Relaxed structures from a DFT study of the reaction Ge2H6(g) → GeH3* + GeH3* (dissociative adsorption) at two neighbouring rebonded atoms at a step's foot (bare Ge and bare Ge) on otherwise H-covered Si(001)-2×1 with rebonded SB steps

They can include metastable forms and reference structures, such as a clean host or a free molecule. Learned potentials proposed many of the starting structures, and made any amorphous part.

A slab (Ge4H96Si202), relaxed in r2SCAN+rVV10 with the first 128 atoms held:
302
Lattice="15.3748 0 0 0 30.7495 0 0 0 25" pbc="T T F"
H 1.922 0.789 6
H 5.766 0.789 6
H 9.609 0.789 6
H 13.453 0.789 6
H 1.922 3.055 6
H 5.766 3.055 6
H 9.609 3.055 6
H 13.453 3.055 6
H 1.922 4.633 6
H 5.766 4.633 6
H 9.609 4.633 6
H 13.453 4.633 6
H 1.922 6.899 6
H 5.766 6.899 6
H 9.609 6.899 6
H 13.453 6.899 6
H 1.922 8.476 6
H 5.766 8.476 6
H 9.609 8.476 6
H 13.453 8.476 6
H 1.922 10.742 6
H 5.766 10.742 6
H 9.609 10.742 6
H 13.453 10.742 6
H 1.922 12.32 6
H 5.766 12.32 6
H 9.609 12.32 6
H 13.453 12.32 6
H 1.922 14.586 6
H 5.766 14.586 6
H 9.609 14.586 6
H 13.453 14.586 6
H 1.922 16.164 6
H 5.766 16.164 6
H 9.609 16.164 6
H 13.453 16.164 6
H 1.922 18.43 6
H 5.766 18.43 6
H 9.609 18.43 6
H 13.453 18.43 6
H 1.922 20.007 6
H 5.766 20.007 6
H 9.609 20.007 6
H 13.453 20.007 6
H 1.922 22.273 6
H 5.766 22.273 6
H 9.609 22.273 6
H 13.453 22.273 6
H 1.922 23.851 6
H 5.766 23.851 6
H 9.609 23.851 6
H 13.453 23.851 6
H 1.922 26.117 6
H 5.766 26.117 6
H 9.609 26.117 6
H 13.453 26.117 6
H 1.922 27.695 6
H 5.766 27.695 6
H 9.609 27.695 6
H 13.453 27.695 6
H 1.922 29.961 6
H 5.766 29.961 6
H 9.609 29.961 6
H 13.453 29.961 6
Si 1.922 1.922 6.968
Si 5.766 1.922 6.968
Si 9.609 1.922 6.968
Si 13.453 1.922 6.968
Si 1.922 5.766 6.968
Si 5.766 5.766 6.968
Si 9.609 5.766 6.968
Si 13.453 5.766 6.968
Si 1.922 9.609 6.968
Si 5.766 9.609 6.968
Si 9.609 9.609 6.968
Si 13.453 9.609 6.968
Si 1.922 13.453 6.968
Si 5.766 13.453 6.968
Si 9.609 13.453 6.968
Si 13.453 13.453 6.968
Si 1.922 17.297 6.968
Si 5.766 17.297 6.968
Si 9.609 17.297 6.968
Si 13.453 17.297 6.968
Si 1.922 21.14 6.968
Si 5.766 21.14 6.968
Si 9.609 21.14 6.968
Si 13.453 21.14 6.968
Si 1.922 24.984 6.968
Si 5.766 24.984 6.968
Si 9.609 24.984 6.968
Si 13.453 24.984 6.968
Si 1.922 28.828 6.968
Si 5.766 28.828 6.968
Si 9.609 28.828 6.968
Si 13.453 28.828 6.968
Si 0 1.922 8.327
Si 3.844 1.922 8.327
Si 7.687 1.922 8.327
Si 11.531 1.922 8.327
Si 0 5.766 8.327
Si 3.844 5.766 8.327
Si 7.687 5.766 8.327
Si 11.531 5.766 8.327
Si 0 9.609 8.327
Si 3.844 9.609 8.327
Si 7.687 9.609 8.327
Si 11.531 9.609 8.327
Si 0 13.453 8.327
Si 3.844 13.453 8.327
Si 7.687 13.453 8.327
Si 11.531 13.453 8.327
Si 0 17.297 8.327
Si 3.844 17.297 8.327
Si 7.687 17.297 8.327
Si 11.531 17.297 8.327
Si 0 21.14 8.327
Si 3.844 21.14 8.327
Si 7.687 21.14 8.327
Si 11.531 21.14 8.327
Si 0 24.984 8.327
Si 3.844 24.984 8.327
Si 7.687 24.984 8.327
Si 11.531 24.984 8.327
Si 0 28.828 8.327
Si 3.844 28.828 8.327
Si 7.687 28.828 8.327
Si 11.531 28.828 8.327
Si 0 3.843 9.63
Si 3.843 3.843 9.63
Si 7.688 3.843 9.631
Si 11.531 3.843 9.63
Si 3.864 11.528 9.614
Si 7.675 11.525 9.626
Si 11.545 11.525 9.625
Si 15.353 11.528 9.615
Si 3.863 26.911 9.615
Si 7.668 26.911 9.615
Si 11.551 26.911 9.615
Si 15.355 26.911 9.615
Si 3.866 15.382 9.666
Si 7.661 15.382 9.669
Si 11.558 15.382 9.668
Si 15.351 15.382 9.667
Si 3.876 19.219 9.71
Si 7.654 19.219 9.71
Si 11.565 19.219 9.71
Si 15.342 19.219 9.71
Si 3.868 23.057 9.668
Si 7.662 23.057 9.668
Si 11.556 23.057 9.668
Si 15.35 23.057 9.668
Si 0.002 7.714 9.789
Si 3.842 7.713 9.79
Si 7.683 7.715 9.792
Si 11.535 7.715 9.793
Si 3.844 30.718 9.793
Si 7.685 30.718 9.794
Si 11.534 30.718 9.793
Si 15.373 30.719 9.794
Si 1.922 3.842 10.944
Si 5.765 3.84 10.944
Si 9.609 3.84 10.946
Si 13.453 3.841 10.944
Si 1.922 11.497 10.865
Si 9.611 11.499 10.905
Si 1.922 26.94 10.869
Si 9.609 26.941 10.868
Si 5.77 11.581 10.961
Si 13.448 11.58 10.963
Si 1.922 15.381 10.953
Si 9.61 15.392 10.951
Si 1.922 19.219 11.006
Si 9.609 19.225 11.004
Si 1.922 23.056 10.953
Si 9.609 23.06 10.951
Si 5.765 26.857 10.957
Si 13.453 26.858 10.957
Si 5.761 15.435 11.069
Si 13.456 15.432 11.072
Si 5.765 23.011 11.072
Si 13.453 23.011 11.072
Si 9.608 7.739 11.23
Si 1.922 7.754 11.233
Si 5.759 7.766 11.237
Si 13.46 7.767 11.236
Si 5.765 19.222 11.173
Si 13.454 19.221 11.173
Si 1.921 30.678 11.233
Si 5.763 30.655 11.241
Si 9.611 30.676 11.231
Si 13.453 30.658 11.244
Si 1.921 13.393 12.159
Si 9.611 13.416 12.174
Si 1.922 25.043 12.161
Si 9.609 25.046 12.16
Si 5.757 13.48 12.336
Si 13.459 13.477 12.34
Si 1.922 17.269 12.304
Si 9.61 17.28 12.304
Si 1.922 21.168 12.304
Si 9.609 21.174 12.303
Si 5.765 24.968 12.338
Si 13.453 24.968 12.338
Si 1.921 2.008 12.428
Si 5.762 1.996 12.421
Si 9.612 2.003 12.425
Si 13.453 2.001 12.426
Si 1.922 5.675 12.429
Si 5.764 5.678 12.429
Si 9.607 5.669 12.437
Si 13.453 5.679 12.427
Si 1.923 9.847 12.518
Si 9.611 9.806 12.529
Si 5.728 9.857 12.541
Si 13.489 9.856 12.541
Si 1.922 28.588 12.525
Si 9.609 28.589 12.524
Si 5.764 17.278 12.556
Si 13.454 17.277 12.556
Si 5.765 21.168 12.555
Si 13.454 21.168 12.555
Si 5.765 28.557 12.558
Si 13.453 28.558 12.559
Si -0.002 2.636 13.642
Si 3.845 2.634 13.641
Si 7.684 2.62 13.633
Si 11.533 2.635 13.642
Si -0.001 5.047 13.642
Si 3.844 5.045 13.644
Si 7.683 5.026 13.64
Si 11.534 5.046 13.645
Si 0.065 13.13 13.568
Si 3.778 13.131 13.568
Si 7.743 13.208 13.564
Si 11.473 13.196 13.571
Si 0.062 25.304 13.567
Si 3.781 25.304 13.567
Si 7.75 25.308 13.566
Si 11.469 25.308 13.566
Si 0.035 10.629 13.73
Si 3.81 10.63 13.731
Ge 7.692 10.648 13.74
Si 0.024 27.802 13.736
Si 3.82 27.802 13.736
Si 7.711 27.805 13.735
Si 11.507 27.805 13.735
Ge 11.527 10.626 13.766
Si 0.116 17.181 13.805
Si 3.728 17.182 13.805
Si 7.802 17.207 13.803
Si 11.416 17.205 13.804
Si 0.116 21.257 13.804
Si 3.728 21.257 13.804
Si 7.803 21.269 13.802
Si 11.416 21.269 13.802
Si 0.712 15.066 14.901
Si 3.132 15.067 14.901
Si 8.399 15.111 14.914
Si 10.82 15.108 14.914
Si 0.712 23.37 14.901
Si 3.132 23.371 14.901
Si 8.399 23.379 14.901
Si 10.82 23.378 14.901
H 0 2.109 15.039
H 3.844 2.106 15.038
H 7.684 2.097 15.032
H 11.532 2.107 15.039
H 7.679 5.516 15.049
H -0.001 5.573 15.04
H 3.844 5.571 15.041
H 11.535 5.571 15.044
H 9.461 7.849 14.98
Si 0.715 19.22 14.981
Si 3.129 19.22 14.981
Si 8.402 19.239 14.981
Si 10.817 19.238 14.981
H 0.046 10.134 15.138
H 3.8 10.135 15.139
H 0.039 28.294 15.146
H 3.804 28.294 15.146
H 7.727 28.296 15.144
H 11.491 28.296 15.145
H 7.12 8.083 15.756
H 9.818 11.221 15.962
Ge 8.58 8.183 16.186
H 0.227 15.067 16.314
H 3.617 15.067 16.314
H 7.905 15.104 16.324
H 11.311 15.106 16.324
H 0.227 23.37 16.314
H 3.616 23.37 16.314
H 7.914 23.376 16.313
H 11.305 23.375 16.313
H 0.221 19.22 16.391
H 3.622 19.22 16.391
H 7.907 19.234 16.39
H 11.312 19.234 16.39
Ge 9.082 10.388 17.016
H 8.839 7.131 17.263
H 7.805 11.119 17.417
H 9.994 10.295 18.239
